Relaxed structures: amorphous Al49Si28Hf23 oxide

A learned potential made each cell by melting and quenching, and DFT then relaxed it at 0 K.

A cell of the glass, with its volume free (Al18Hf8O63Si10), relaxed in r2SCAN+rVV10:
99
Lattice="10.4863 0 0 0 10.4863 0 0 0 10.4863" pbc="T T T"
Al 7.247 4.071 0.013
O 7.042 5.763 0.348
Al 9.227 0.617 0.457
Al 4.428 3.318 0.529
O 0.121 9.989 0.484
O 4.941 10.183 0.635
O 9.644 6.189 0.72
Hf 5.506 8.39 0.892
O 7.724 8.136 0.971
Si 2.003 2.268 1.1
O 6.11 3.14 1.071
O 8.614 3.642 1.09
Al 10.23 4.513 1.15
O 2.387 0.697 1.173
Hf 2.845 6.523 1.167
Si 8.146 6.545 1.199
O 1.501 4.991 1.326
Al 1.382 9.738 1.713
O 3.253 3.026 1.886
O 4.81 6.829 1.935
O 2.258 8.274 1.969
O 8.976 1.201 2.098
O 0.721 2.595 2.069
Hf 7.495 2.564 2.608
O 8.063 6.448 2.797
O 10.313 4.797 3.012
O 3.008 5.83 3.185
O 5.389 8.974 3.157
O 6.366 1.087 3.316
Al 10.414 1.493 3.273
Hf 1.847 4.232 3.287
O 0.444 10.202 3.266
O 3.759 0.536 3.631
O 7.176 4.144 3.737
Si 5.281 10.481 3.813
Hf 4.444 7.131 3.908
Si 7.429 5.679 4.079
O 9.253 2.466 4.288
Al 10.321 5.888 4.335
O 1.399 2.053 4.462
Al 3.169 1.822 4.571
O 6.144 6.455 4.595
O 0.587 7.456 4.608
O 3.75 3.472 4.692
Al 0.392 9.18 4.741
O 3.145 8.152 5.049
O 1.206 5.039 5.095
O 8.719 5.956 5.124
O 5.312 10.388 5.473
O 3.787 5.799 5.761
O 9.304 8.87 5.803
O 1.453 10.101 5.82
Si 9.382 2.482 5.918
Si 4.323 4.296 5.992
O 9.738 0.862 6.115
Hf 1.941 6.619 6.245
O 3.153 1.384 6.292
O 5.911 4.172 6.265
Al 1.244 1.379 6.373
Al 8.87 7.19 6.45
Hf 3.403 9.617 6.374
O 8.062 2.917 6.641
O 0.186 2.98 6.795
Si 9.166 10.053 6.978
O 10.4 6.639 7.116
O 5.291 8.634 7.101
O 7.371 7.011 7.218
Al 5.937 10.435 7.184
O 5.773 1.832 7.381
Si 6.662 3.208 7.356
O 7.643 10.221 7.366
O 3.764 3.719 7.49
O 2.518 8.2 7.519
Al 3.974 1.917 7.911
Si 5.988 7.414 7.91
O 2.074 5.675 8.082
O 10.237 9.751 8.1
O 4.291 0.101 8.165
O 1.506 1.41 8.152
O 5.001 6.202 8.18
Al 3.684 5.179 8.656
O 6.888 3.745 8.84
Al 0.476 2.821 8.888
Hf 0.063 6.29 9.128
O 9.068 7.725 9.196
Al 2.629 8.223 9.246
Al 0.694 0.151 9.269
O 6.457 8.219 9.349
O 10.255 4.363 9.518
O 9.957 1.55 9.638
O 2.299 9.878 9.596
O 4.128 2.06 9.753
Si 7.983 8.667 9.859
Al 3.729 0.34 10.103
O 1.496 7.204 10.101
O 7.968 10.234 10.128
O 1.728 2.872 10.165
O 3.976 7.725 10.218
O 3.907 4.862 10.361

A cell of the glass, with its volume free (Al18Hf9O65Si10), relaxed in r2SCAN+rVV10:
102
Lattice="10.8289 0 0 0 10.8289 0 0 0 10.8289" pbc="T T T"
O 5.677 3.998 0.146
O 9.048 6.24 0.325
Hf 6.709 9.759 0.377
O 1.295 10.533 0.39
O 6.949 7.683 0.484
O 3.82 2.347 0.579
O 10.022 3.997 0.618
O 5.308 0.2 0.983
Si 10.423 2.506 1.079
O 1.243 2.407 1.349
Al 0.205 9.346 1.333
O 3.312 6.793 1.454
Si 4.767 1.535 1.651
Hf 10.643 5.837 1.746
Al 7.834 6.654 1.679
Si 5.904 4.183 1.768
O 7.186 5.038 2.003
O 1.082 7.939 1.997
O 7.723 9.899 2
O 9.63 1.646 2.108
O 6.079 2.49 2.187
O 1.588 4.833 2.321
O 9.411 7.477 2.345
O 4.517 4.609 2.417
Si 2.657 7.983 2.388
O 3.175 9.48 2.363
O 10.315 9.964 2.798
O 3.793 1.435 2.941
Al 3.128 5.507 2.979
O 9.67 5.014 3.236
O 7.05 7.406 3.19
Hf 1.946 2.905 3.262
Hf 8.603 8.928 3.438
O 1.473 0.859 3.543
Al 2.982 10.777 3.546
O 2.907 7.147 3.798
Hf 10.262 0.906 3.924
Al 6.737 2.056 3.937
O 0.204 2.921 4.175
O 8.466 2.291 4.277
Al 9.454 3.782 4.401
O 2.818 4.339 4.415
O 6.429 0.465 4.509
O 5.795 3.234 4.726
Si 6.7 7.053 4.744
O 8.971 10.384 4.883
O 3.373 10.034 5.018
O 5.304 7.699 5.122
O 6.768 5.536 5.249
O 7.951 7.903 5.423
Hf 3.496 8.233 5.616
Al 7.536 0.094 5.743
O 0.237 0.767 5.901
Si 5.878 4.311 5.89
O 1.201 8.639 5.979
O 9.222 4.001 6.133
Al 2.813 4.764 6.132
O 2.38 6.479 6.425
O 4.485 4.776 6.513
O 10.607 6.228 6.476
Al 0.192 9.993 6.623
Si 0.965 7.229 6.794
O 3.123 1.591 6.9
O 1.428 3.906 6.858
O 6.745 3.698 7.15
Al 10.591 4.567 7.144
Al 8.245 8.381 7.121
O 7.089 9.769 7.114
O 7.881 1.189 7.191
O 9.743 9.111 7.276
Hf 1.271 1.841 7.364
Al 8.405 2.92 7.367
O 3.985 8.472 7.501
O 10.204 2.754 7.972
O 0.944 10.653 8.117
Si 7.023 0.172 8.258
O 5.533 0.645 8.385
Al 3.914 1.307 8.448
O 0.874 7.648 8.39
O 8.143 7.471 8.643
O 10.184 5.045 8.829
Al 6.364 4.015 8.914
O 4.736 3.005 8.975
Si 4.114 8.878 9.017
O 6.05 5.698 9.079
O 8.013 3.297 9.174
O 2.284 1.883 9.277
O 3.379 10.324 9.253
Hf 1.408 9.356 9.494
Al 9.744 3.478 9.629
Hf 10.02 6.921 9.594
Al 6.67 7.163 9.614
O 5.617 8.678 9.568
O 7.677 10.619 9.682
O 3.023 7.948 9.897
O 3.159 4.791 10.288
O 10.524 1.887 10.373
Si 4.176 3.595 10.382
O 10.529 8.763 10.539
Al 1.457 1.394 10.711
Al 2.586 6.364 10.7
O 0.845 6.291 10.751

A cell of the glass, with its volume free (Al18Hf8O65Si11), relaxed in r2SCAN+rVV10:
102
Lattice="10.7512 0 0 0 10.7512 0 0 0 10.7512" pbc="T T T"
Al 5.137 1.732 0.044
O 6.647 5.091 0.098
O 2.564 0.141 0.232
O 6.902 2.161 0.327
O 0.573 4.293 0.327
Hf 10.021 5.917 0.366
Al 6.125 9.525 0.424
Al 3.507 7.758 0.541
Al 6.506 6.748 0.744
O 4.642 6.413 0.842
O 7.61 10.46 0.767
Al 10.151 2.887 0.927
O 0.605 1.659 0.976
O 4.484 9.133 1.009
O 9.819 8.75 1.177
Si 7.73 1.187 1.312
O 8.341 6.702 1.281
O 2.046 8.539 1.271
O 4.674 0.958 1.647
O 6.789 8.361 1.729
Al 3.232 10.216 1.665
O 9.221 4.406 1.775
O 0.401 6.665 1.835
O 9.026 1.9 1.916
Si 8.421 8.238 1.927
Si 0.546 8.265 1.869
O 6.985 1.263 2.82
O 6.763 5.303 2.991
Si 5.361 1.446 3.089
Si 8.335 4.834 3.1
O 0.46 9.083 3.234
O 4.953 2.97 3.267
O 2.781 10.165 3.362
O 8.678 8.37 3.534
Al 8.533 1.714 3.819
O 9.679 0.505 3.996
O 8.426 3.522 4.135
O 9.077 5.818 4.234
O 5.08 0.466 4.313
O 4.339 5.329 4.335
Si 5.85 5.88 4.281
Al 9.769 9.618 4.274
O 0.323 3.188 4.547
O 6.223 7.44 4.454
O 2.827 1.965 4.614
O 2.418 7.602 4.591
Al 1.679 9.164 4.596
Al 3.422 0.318 4.719
Al 4.127 3.503 4.74
Al 10.054 4.481 5.13
O 7.67 1.556 5.403
Si 1.589 2.696 5.404
Hf 7.979 7.442 5.441
O 2.576 4.014 5.648
O 0.126 9.142 5.554
O 6.723 5.395 5.654
Hf 2.452 6.085 5.711
O 8.377 9.397 5.8
O 0.449 5.59 5.881
O 2.415 10.274 5.898
O 5.319 3.186 5.959
Hf 7.199 3.356 6.263
O 1.112 1.826 6.71
O 9.388 4.041 6.76
O 4.104 6.15 6.879
Hf 7.654 0.305 6.982
O 9.485 7.399 7.078
Al 9.987 9.227 7.068
O 6.819 7.268 7.337
O 9.692 0.316 7.387
O 5.724 0.574 7.354
Al 5.793 5.783 7.397
Al 1.704 0.175 7.511
O 1.765 6.67 7.677
Hf 10.402 5.738 7.823
O 7.953 2.18 7.966
O 6.753 4.409 7.972
Hf 10.118 2.192 8.133
O 0.787 9.373 8.065
O 5.075 8.987 8.224
O 3.251 0.256 8.305
O 7.728 9.504 8.342
Si 4.767 10.59 8.412
O 0.755 3.99 8.527
Al 3.407 6.386 8.543
Si 6.578 8.397 8.497
Al 1.373 7.986 8.885
O 5.074 6.06 9.024
O 0.792 1.031 9.093
O 9.027 5.187 9.401
O 0.144 6.945 9.595
O 2.949 7.781 9.618
Hf 7.528 3.706 9.666
O 2.894 5.113 9.791
Si 1.697 4.017 9.876
O 5.368 0.154 9.956
O 9.376 2.678 10.031
O 5.01 3.274 10.04
O 6.557 8.04 10.107
O 2.445 2.635 10.195
Al 4.821 4.977 10.401
Si 1.572 1.276 10.529

A cell of the glass, with its volume free (Al18Hf9O65Si10), relaxed in r2SCAN+rVV10:
102
Lattice="10.7493 0 0 0 10.7493 0 0 0 10.7493" pbc="T T T"
Al 8.939 5.365 0.035
O 0.833 3.435 0.196
O 7.835 1.123 0.311
Si 10.246 2.604 0.388
O 6.23 3.483 0.512
O 7.066 9.643 0.671
Al 4.745 2.565 0.844
O 1.943 10.109 0.753
O 4.188 5.605 0.893
Hf 2.407 4.368 0.971
Si 5.858 8.598 1.038
Hf 6.176 5.523 1.135
O 4.359 9.105 1.322
O 5.147 0.986 1.42
O 9.852 9.754 1.366
O 1.393 5.963 1.611
Hf 0.665 0.448 1.702
O 8.289 5.477 1.685
Al 6.917 0.524 1.807
O 10.162 2.277 2.029
O 3.804 3.225 2.155
O 6.431 7.523 2.174
Al 4.454 10.433 2.426
O 10.513 7.64 2.823
O 2.155 1.086 2.901
Si 9.912 9.109 2.888
O 6.143 10.032 2.926
O 7.489 1.576 3.042
O 1.483 3.67 2.986
Si 0.635 6.305 2.962
O 6.204 4.931 3.113
O 0.333 10.115 3.44
O 10.201 5.282 3.499
Al 2.849 2.663 3.56
O 8.539 9.233 3.615
Hf 8.143 5.494 3.665
Al 6.929 8.585 3.663
Hf 10.487 3.21 3.835
O 3.841 10.379 4.084
O 1.684 6.307 4.194
O 8.489 3.673 4.447
O 3.462 4.332 4.49
Al 5.231 4.498 4.495
Al 7.391 2.193 4.617
O 7.435 7.075 4.655
O 0.126 1.569 4.839
Hf 1.758 0.012 4.862
O 5.669 8.757 5.004
O 5.784 2.939 5.066
O 3.074 1.842 5.17
Si 2.2 5.143 5.169
O 2.025 8.851 5.192
Si 4.822 10.1 5.356
O 0.998 4.105 5.624
O 5.569 5.612 5.766
O 5.629 0.653 5.901
O 8.243 1.289 5.918
Al 6.138 7.305 6.009
Al 4.495 2.265 6.203
Al 9.982 1.234 6.383
Al 2.844 7.912 6.432
O 2.747 5.956 6.456
O 3.746 9.938 6.636
O 0.432 10.644 6.644
O 7.518 9.384 6.751
O 4.526 7.514 6.88
O 10.076 2.766 7.181
Al 4.423 5.612 7.174
Si 0.56 3.763 7.28
O 4.256 3.806 7.262
O 9.785 8.08 7.412
Hf 7.147 0.545 7.535
O 7.202 6.995 7.473
O 1.633 8.003 7.694
Si 8.234 8.314 7.69
Al 0.332 9.212 7.664
O 3.978 1.479 7.816
O 0.219 5.221 7.857
O 1.747 3.056 8.047
Si 4.115 10.633 8.13
O 8.891 0.119 8.475
O 6.92 2.205 8.623
Al 3.356 2.996 8.594
O 5.609 10.313 8.555
O 4.944 5.996 8.843
Hf 0.927 6.557 9.094
O 2.914 10.241 9.101
Al 6.546 6.908 9.154
O 7.942 8.421 9.316
O 0.424 9.308 9.488
O 2.429 5.402 9.785
O 7.348 5.678 10.126
Si 1.983 9.36 10.088
Al 7.413 2.626 10.209
Al 3.829 6.564 10.157
O 2.559 7.841 10.156
O 3.616 2.965 10.322
O 10.191 6.401 10.32
Hf 8.822 10.173 10.323
O 9.002 3.522 10.542
O 10.447 1.067 10.64
O 5.569 7.517 10.559

A cell of the glass, with its volume free (Al18Hf8O63Si10), relaxed in r2SCAN+rVV10:
99
Lattice="10.7249 0 0 0 10.7249 0 0 0 10.7249" pbc="T T T"
Hf 8.362 5.306 0.005
Al 9.162 8.755 0.025
O 7.63 1.831 0.173
O 2.659 2.746 0.26
Si 0.967 9.541 0.305
O 0.21 8.094 0.418
O 5.382 10.497 0.667
O 6.798 6.016 0.958
O 1.893 5.905 1.285
Si 5.62 7.05 1.285
O 8.514 3.747 1.37
Al 0.476 6.772 1.531
Hf 3.535 10.183 1.49
O 9.652 5.955 1.586
O 9.207 0.838 1.775
Si 8.086 2.17 1.752
Si 2.639 2.509 1.819
O 8.708 8.831 1.8
O 1.161 10.309 1.751
Hf 7.059 10.161 1.851
O 6.175 8.368 2.067
O 3.541 1.268 2.258
O 6.675 1.548 2.411
O 1.132 2.209 2.424
O 4.546 6.433 2.434
Al 2.926 5.615 2.586
O 2.914 3.814 2.833
O 0.114 7.737 2.99
O 3.763 9.087 3.034
Hf 9.142 4.573 3.145
Al 9.054 7.672 3.078
Hf 0.077 0.528 3.22
O 8.578 2.592 3.403
O 0.283 4.543 3.716
O 8.231 6.247 3.708
O 2.516 6.774 3.94
Al 4.129 7.611 3.865
Al 1.442 3.229 3.951
O 7.115 10.545 3.999
Al 7.114 1.777 4.186
O 1.141 9.767 4.397
Al 1.074 7.79 4.485
O 0.533 1.88 4.743
O 9.481 0.04 4.756
O 6.209 3.258 4.765
O 8.467 8.33 4.756
Si 8.13 9.875 5.116
O 8.972 4.502 5.317
O 10.5 6.779 5.256
O 1.961 4.06 5.4
O 4.945 7.314 5.352
Al 8.552 6.549 5.543
O 8.037 1.954 5.83
Hf 0.212 4.951 5.888
Al 7.458 3.908 5.984
O 6.93 5.726 6.018
Si 1.634 9.94 5.984
Al 5.151 2.996 6.182
O 1.736 8.292 6.175
O 3.075 10.526 6.228
O 5.495 1.158 6.382
Hf 10.045 1.466 6.392
O 4.469 4.893 6.476
Si 5.431 6.248 6.466
O 7.637 10.081 6.603
O 3.532 2.613 6.677
O 0.526 10.704 6.885
Al 2.828 4.25 6.951
Al 3.896 0.938 7.195
Al 7.126 0.972 7.166
O 10.621 3.309 7.226
O 1.645 5.66 7.217
O 9.158 6.25 7.25
O 6.499 3.324 7.354
Al 1.796 7.355 7.69
O 5.565 6.817 7.985
O 8.867 1.171 8.06
O 0.299 7.736 8.464
Si 9.852 6.681 8.63
O 3.195 7.624 8.584
O 2.238 3.658 8.668
O 6.404 1.137 8.822
O 5.294 9.292 8.808
O 3.441 1.197 8.893
Al 0.414 3.736 8.908
Si 4.716 7.802 8.998
Al 6.394 2.953 9.124
O 10.282 5.257 9.402
Si 3.338 2.691 9.503
O 7.646 4.076 9.497
O 4.778 3.386 9.583
O 8.779 7.264 9.78
Al 6.137 10.416 9.774
Hf 9.253 1.122 9.981
O 10.58 2.503 9.983
O 10.377 10.151 10.233
O 7.756 9.905 10.46
O 4.884 7.42 10.609
O 2.498 9.534 10.587

A cell of the glass, with its volume free (Al18Hf9O65Si10), relaxed in r2SCAN+rVV10:
102
Lattice="10.7445 0 0 0 10.7445 0 0 0 10.7445" pbc="T T T"
O 2.59 1.715 0.159
O 3.898 5.476 0.342
Hf 5.327 8.872 0.489
Si 5.082 4.426 0.644
O 4.61 10.584 0.695
O 8.425 1.067 0.792
Hf 8.845 8.658 1.037
Hf 9.776 2.614 1.132
Hf 1.509 8.367 1.181
O 2.063 10.263 1.217
O 6.32 5.128 1.392
O 3.764 8.057 1.55
O 4.67 3.154 1.633
O 9.336 6.841 1.572
O 6.796 7.966 1.71
Al 2.096 1.169 1.813
O 9.529 4.295 1.977
O 0.553 1.915 2.061
Si 7.721 0.734 2.262
O 6.148 0.977 2.446
Al 6.537 6.421 2.447
O 10.692 8.885 2.449
Si 9.404 5.717 2.653
Si 4.982 2.095 2.803
O 8.447 10.117 2.773
O 3.517 1.256 3
O 8.421 2.011 3.034
O 1.995 7.09 3.072
Al 3.681 7.653 3.186
O 7.944 5.847 3.5
O 5.147 6.678 3.552
O 10.587 5.869 3.721
Hf 10.339 9.847 4.127
O 1.336 0.219 4.226
O 5.354 2.743 4.237
O 3.455 9.095 4.163
Si 0.98 6.848 4.341
Al 3.119 0.215 4.445
Si 8.448 1.929 4.711
O 9.888 1.212 4.909
O 0.456 8.225 5.008
O 8.152 3.443 5.175
Al 8.03 5.181 5.178
O 7.373 0.879 5.326
Al 5.526 6.753 5.263
Al 0.804 1.57 5.473
O 5.892 8.493 5.481
O 1.59 6.036 5.599
O 9.049 9.205 5.595
O 0.862 3.343 5.726
O 6.391 5.362 5.742
O 2.647 1.739 5.776
Al 4.113 8.85 5.826
O 9.233 6.156 5.931
O 3.964 7.019 5.943
O 4.117 10.61 5.87
Hf 5.667 3.343 6.15
Hf 7.241 9.752 6.236
O 3.887 4.297 6.408
Al 2.386 3.303 6.739
Hf 10.726 4.948 6.83
Al 2.956 5.854 6.825
Al 9.537 7.796 6.849
O 0.774 0.478 6.926
O 4.893 1.871 7.308
O 7.805 8.077 7.409
Hf 2.859 0.471 7.468
O 3.504 8.969 7.511
O 9.796 3.446 7.567
O 6.943 3.392 7.696
O 1.81 4.782 7.696
O 6.543 10.525 7.902
O 10.391 8.892 8.047
O 10.392 6.527 8.058
O 2.306 2.365 8.331
Al 0.093 10.512 8.42
Si 5.581 0.98 8.486
O 3.336 6.554 8.54
Si 3.95 8.058 8.778
O 9.261 0.685 8.873
Al 9.483 2.489 8.891
O 7.215 5.627 8.94
Al 7.32 7.321 8.925
O 4.185 0.339 9.021
Si 7.057 4.057 9.184
O 5.564 7.966 9.226
O 1.7 10.633 9.166
Al 10.479 7.662 9.445
O 6.516 1.504 9.654
Al 7.802 0.393 9.92
Si 1.757 2.667 9.861
O 8.393 3.362 9.973
O 5.644 3.853 9.982
Al 2.514 5.707 10.021
O 8.701 7.647 9.964
O 0.114 2.341 10.059
O 3.346 8.784 10.076
O 1.782 4.179 10.291
O 1.263 6.94 10.413
Al 3.09 10.644 10.425
O 10.622 8.992 10.726
O 7.313 9.689 10.731
